Relaxed point defects in Bi4MgO9 (P2/c)

Each is one defect in a periodic cell, named by the atoms that it adds and removes. Nearby atoms may have rearranged, and its site needn't be the most stable one. Unless it was free, the lattice is the bulk crystal's, which may come from another functional.

One Bi vacancy (Bi23Mg6O54, net moment 1 μB), relaxed in r2SCAN:
83
Lattice="8.2583 -5.659 -0.0187 1.0807 -5.659 8.5179 -10.4197 0 -17.0172" pbc="T T T"
O -2.466 -6.039 -15.793
Mg -4.061 -4.622 -14.924
O -5.675 -3.353 -14.549
Bi -1.553 -6.94 -13.985
O -2.996 -5.424 -13.261
Bi -6.933 -4.415 -13.262
O -8.48 -3.072 -12.875
Bi -4.492 -6.653 -12.238
O -0.365 -5.84 -12.13
O -5.606 -4.902 -11.772
Bi -1.906 -4.161 -11.421
O -6.085 -2.203 -11.222
Mg 0.6 -6.857 -10.663
O -3.158 -6.176 -10.681
O -0.818 -8.017 -9.781
O -1.188 -5 -9.483
O -5.071 -4.128 -9.277
O 1.577 -5.741 -9.205
O -5.833 -5.057 -9.159
Bi -2.26 -6.804 -8.881
O -3.726 -8.249 -8.611
Bi -0.149 -9.656 -8.116
Bi 0.234 -4.614 -7.999
O -3.337 -2.571 -7.818
O -0.703 -6.482 -7.456
O -3.445 -5.807 -7.501
Bi -5.15 -7.206 -7.235
Bi -5.185 -1.621 -7.224
O -1.562 -8.885 -6.804
O -0.931 -3.57 -6.684
O 1.386 -5.332 -6.402
O -7.338 -5.305 -6.296
Mg -2.902 -4.139 -6.301
O -4.885 -3.581 -5.98
Bi -0.733 -7.226 -5.373
O 3.368 -6.518 -5.281
O -5.043 -6.421 -5.191
O -2.208 -5.656 -4.857
Bi -6.114 -4.612 -4.714
Bi 2.352 -4.594 -4.735
O -2.298 -2.622 -4.702
O -2.253 -8.253 -4.155
O 1.085 -3.074 -3.989
O 1.012 -8.786 -3.843
Bi 4.845 -6.768 -3.833
Bi -3.616 -6.79 -3.657
O 1.006 -5.701 -3.481
O 3.885 -4.891 -3.359
O -4.681 -4.889 -3.184
Bi -0.576 -4.228 -2.969
O 3.681 -7.783 -2.511
O 6.134 -6.126 -2.306
Mg 1.752 -7.221 -2.056
O -2.574 -6.037 -1.963
O -0.173 -7.786 -1.651
O -0.003 -2.296 -1.665
Bi 4.141 -9.816 -1.25
Bi 4.177 -4.137 -1.226
O -0.286 -4.874 -0.934
O 2.533 -5.707 -0.744
Bi 7.038 -6.777 -0.497
O 2.379 -8.716 -0.373
Bi -1.314 -6.714 -0.377
O 2.577 -3.048 -0.172
O 5.846 -8.226 0.404
O 5.418 -5.543 0.361
Bi 1.287 -4.543 0.487
O -2.659 -5.564 0.798
O 0.238 -6.402 1.022
Bi 4.059 -7.108 1.217
O 0.103 -3.348 1.62
Mg 6.459 -9.647 2.06
O 2.497 -5.281 2.089
O 4.596 -9.033 2.638
Bi 0.556 -7.266 2.951
O 4.899 -6.128 2.96
O -0.906 -5.535 3.578
O 7.154 -8.135 3.875
O 2.041 -5.705 4.825
Bi 0.383 -4.359 5.29
O 4.621 -7.779 5.873
Mg 2.69 -7.301 5.88
O 1.029 -5.097 7.392
